Relaxed structures from a DFT study of gaseous Ge(allyl)2; name: bis(allyl)germanium

They can include metastable forms and fragments. An ion may have rearranged or come apart. Learned potentials proposed many of the starting structures.

The neutral form of Ge(allyl)2 (6 C, 1 Ge and 10 H atoms, singlet), relaxed in ωB97X-D3(BJ):
17
pbc="F F F"
Ge -1.019 0.102 1.424
C 0.167 -1.398 0.725
C 1.535 -0.946 0.339
C 2.043 -0.932 -0.9
H -0.338 -1.914 -0.107
H 0.226 -2.106 1.568
H 2.159 -0.558 1.156
H 1.476 -1.32 -1.755
H 3.049 -0.55 -1.101
C -2.245 0.591 -0.308
C -0.919 1.025 -0.552
C -0.245 1.839 0.395
H -2.668 -0.193 -0.942
H -2.972 1.284 0.128
H -0.298 0.439 -1.237
H -0.784 2.652 0.891
H 0.832 1.985 0.276

The cation of Ge(allyl)2 (6 C, 1 Ge and 10 H atoms, charge +1, doublet), relaxed in ωB97X-D3(BJ):
17
pbc="F F F"
Ge -1.098 -0.083 1.079
C 0.419 -1.477 1.069
C 1.373 -0.968 0.088
C 1.386 -1.351 -1.213
H -0.091 -2.41 0.798
H 0.765 -1.489 2.111
H 2.12 -0.246 0.442
H 0.663 -2.076 -1.603
H 2.144 -0.974 -1.907
C -1.692 0.636 -0.791
C -0.557 1.418 -0.411
C -0.5 1.93 0.918
H -1.652 0.053 -1.715
H -2.691 1.012 -0.53
H 0.376 1.297 -0.972
H -1.404 2.396 1.336
H 0.441 2.332 1.302

The anion of Ge(allyl)2 (6 C, 1 Ge and 10 H atoms, charge -1, doublet), relaxed in ωB97X-D3(BJ):
17
pbc="F F F"
Ge -0.734 -0.068 1.953
C 0.536 -1.473 1.074
C 1.867 -0.882 0.823
C 2.38 -0.486 -0.359
H 0.078 -1.865 0.151
H 0.595 -2.285 1.816
H 2.468 -0.684 1.723
H 1.833 -0.635 -1.298
H 3.349 0.021 -0.421
C -2.556 0.904 -1.35
C -1.329 0.659 -0.851
C -0.709 1.25 0.353
H -2.943 0.355 -2.216
H -3.222 1.642 -0.886
H -0.725 -0.105 -1.362
H -1.24 2.16 0.679
H 0.351 1.491 0.171

The neutral form of Ge(allyl) (3 C, 1 Ge and 5 H atoms, doublet), relaxed in ωB97X-D3(BJ):
9
pbc="F F F"
Ge -0.957 -0.934 1.12
C 1.059 -0.309 0.548
C 0.189 -0.163 -0.56
C -0.978 0.627 -0.41
H 1.861 -1.036 0.496
H 1.241 0.547 1.19
H 0.233 -0.889 -1.366
H -0.922 1.542 0.173
H -1.727 0.615 -1.192

The cation of Ge(allyl) (3 C, 1 Ge and 5 H atoms, charge +1, singlet), relaxed in ωB97X-D3(BJ):
9
pbc="F F F"
Ge 1.316 0.58 -0.91
C -0.549 1.096 -0.018
C -0.555 -0.314 -0.111
C 0.595 -1.035 0.281
H -1.325 1.686 -0.489
H -0.088 1.564 0.858
H -1.231 -0.778 -0.827
H 1.137 -0.714 1.177
H 0.7 -2.085 0.04

The anion of Ge(allyl) (3 C, 1 Ge and 5 H atoms, charge -1, singlet), relaxed in ωB97X-D3(BJ):
9
pbc="F F F"
Ge -0.939 -1.01 1.006
C 0.978 -0.314 0.647
C 0.103 -0.354 -0.556
C -1.014 0.596 -0.299
H 1.791 -1.041 0.692
H 1.276 0.679 1.008
H 0.372 -0.769 -1.524
H -0.739 1.6 0.051
H -1.828 0.612 -1.026
